Relaxed structures: P-6m2 NbN(10-10) on F-43m GaN(100)

5 cells of NbN(10-10) on 4 of GaN(100), with [1-21-6] along [01-1]; the film is strained by −1.0% and −3.5% in the plane and +1.3% along its normal. The learned potential PET-MAD placed the film on the substrate, for up to three pairs of terminations. DFT then relaxed up to 6 Å on each side of the interface, with the rest of the substrate held and the rest of the film rigid, and the same atoms of each slab alone.

The interface (36 Ga, 61 N and 25 Nb atoms), relaxed in r2SCAN+rVV10:
122
Lattice="0 6.359 0 -6.359 0 0 0 0 46.08" pbc="T T F"
Ga -4.768 1.589 6.846
Ga -1.588 4.769 6.846
N -3.102 1.591 7.414
N -0.079 1.592 7.407
N -6.281 4.771 7.414
N -3.258 4.771 7.407
Ga -3.178 0.001 8.54
Ga -0.001 0.003 8.54
Ga -6.358 3.18 8.54
Ga -3.18 3.183 8.54
N -1.59 0.005 9.669
N -4.769 3.185 9.669
N -1.59 3.177 9.668
N -4.769 6.357 9.668
Ga -4.769 1.591 10.789
Ga -1.589 1.591 10.79
Ga -4.769 4.77 10.79
Ga -1.589 4.771 10.789
N -3.179 1.59 11.909
N 0 1.59 11.909
N -3.179 4.769 11.909
N 0 4.769 11.909
Ga -3.179 0 13.033
Ga 0 0 13.033
Ga -3.179 3.179 13.033
Ga 0 3.179 13.033
N -4.769 0 14.157
N -1.59 0 14.157
N -4.769 3.179 14.157
N -1.59 3.179 14.157
Ga -4.769 1.59 15.281
Ga -1.59 1.59 15.281
Ga -4.769 4.769 15.281
Ga -1.59 4.769 15.281
N -3.179 1.59 16.406
N 0 1.59 16.406
N -3.179 4.769 16.406
N 0 4.769 16.406
Ga -3.179 0 17.53
Ga 0 0 17.53
Ga -3.179 3.179 17.53
Ga 0 3.179 17.53
N -4.769 0 18.654
N -1.59 0 18.654
N -4.769 3.179 18.654
N -1.59 3.179 18.654
Ga -4.769 1.59 19.778
Ga -1.59 1.59 19.778
Ga -4.769 4.769 19.778
Ga -1.59 4.769 19.778
N -6.351 1.595 20.894
N -3.187 1.584 20.894
N -6.351 4.77 20.89
N -3.188 4.769 20.89
Ga -6.332 0 22.01
Ga -6.333 3.186 22.019
Ga -3.206 3.179 22.01
Ga -3.205 6.353 22.019
N -1.597 3.185 23.074
N -1.581 6.353 23.074
N -4.762 3.182 23.174
N -4.776 6.357 23.174
Ga -1.589 1.589 24.162
Ga -1.59 4.769 24.192
Ga -4.769 1.589 24.342
Ga -4.769 4.769 24.353
N -0.061 1.521 25.355
N -3.117 1.657 25.355
N -0.057 4.674 25.361
N -3.122 4.864 25.36
Ga -2.798 0.086 26.233
Ga -0.377 3.092 26.233
N -2.248 0.271 28.131
N -0.922 2.904 28.131
N -4.765 1.587 28.306
N -3.508 4.125 28.336
N -6.021 5.409 28.336
Nb -0.294 0.94 28.874
Nb -2.876 2.235 28.875
Nb -1.585 4.767 28.931
Nb -5.37 3.506 28.967
Nb -4.16 6.027 28.967
N -3.485 0.951 30.649
N -6.045 2.223 30.649
N -2.212 3.489 30.644
N -0.958 6.045 30.643
N -4.765 4.767 30.693
Nb -5.405 0.32 31.527
Nb -1.585 1.587 31.512
Nb -4.124 2.854 31.527
Nb -0.318 4.133 31.533
Nb -2.852 5.401 31.533
N -2.22 0.315 33.242
N -4.764 1.587 33.242
N -0.949 2.859 33.242
N -3.492 4.131 33.242
N -6.036 5.402 33.242
Nb -0.314 0.952 34.116
Nb -2.857 2.224 34.116
Nb -5.401 3.496 34.116
Nb -1.585 4.767 34.116
Nb -4.129 6.039 34.116
N -3.493 0.954 35.831
N -6.037 2.225 35.831
N -2.221 3.497 35.831
N -4.765 4.769 35.831
N -0.949 6.041 35.831
Nb -5.4 0.317 36.711
Nb -1.585 1.589 36.711
Nb -4.128 2.86 36.711
Nb -0.313 4.132 36.711
Nb -2.857 5.404 36.711
N -2.219 0.316 38.394
N -4.763 1.588 38.394
N -0.947 2.86 38.394
N -3.491 4.132 38.394
N -6.034 5.404 38.394
Nb -0.315 0.949 39.294
Nb -2.858 2.221 39.294
Nb -5.402 3.493 39.294
Nb -1.586 4.765 39.294
Nb -4.13 6.036 39.294

The strained slab of P-6m2 NbN(10-10) alone (25 N and 25 Nb atoms), relaxed in r2SCAN+rVV10:
50
Lattice="0 6.359 0 -6.359 0 0 0 0 25.6" pbc="T T F"
N -2.219 0.314 7.285
N -4.763 1.586 7.284
N -0.947 2.859 7.284
N -3.49 4.13 7.284
N -6.035 5.402 7.284
Nb -0.311 0.952 7.917
Nb -2.855 2.225 7.917
Nb -5.399 3.496 7.917
Nb -1.583 4.768 7.918
Nb -4.127 6.04 7.917
N -3.493 0.951 9.682
N -6.036 2.222 9.682
N -2.221 3.495 9.682
N -4.764 4.766 9.682
N -0.949 6.038 9.683
Nb -5.399 0.315 10.547
Nb -1.584 1.587 10.547
Nb -4.127 2.858 10.547
Nb -0.312 4.13 10.547
Nb -2.856 5.402 10.547
N -2.221 0.315 12.264
N -4.765 1.587 12.264
N -0.95 2.859 12.264
N -3.493 4.13 12.264
N -6.037 5.402 12.264
Nb -0.315 0.952 13.138
Nb -2.858 2.223 13.138
Nb -5.402 3.495 13.138
Nb -1.586 4.767 13.138
Nb -4.13 6.039 13.138
N -3.494 0.953 14.852
N -6.037 2.225 14.852
N -2.222 3.497 14.852
N -4.766 4.769 14.852
N -0.95 6.041 14.852
Nb -5.401 0.316 15.733
Nb -1.586 1.588 15.733
Nb -4.129 2.86 15.733
Nb -0.314 4.132 15.733
Nb -2.857 5.404 15.733
N -2.22 0.316 17.416
N -4.763 1.588 17.416
N -0.948 2.86 17.416
N -3.492 4.131 17.416
N -6.035 5.403 17.416
Nb -0.315 0.949 18.316
Nb -2.859 2.221 18.316
Nb -5.402 3.492 18.316
Nb -1.587 4.764 18.316
Nb -4.131 6.036 18.316
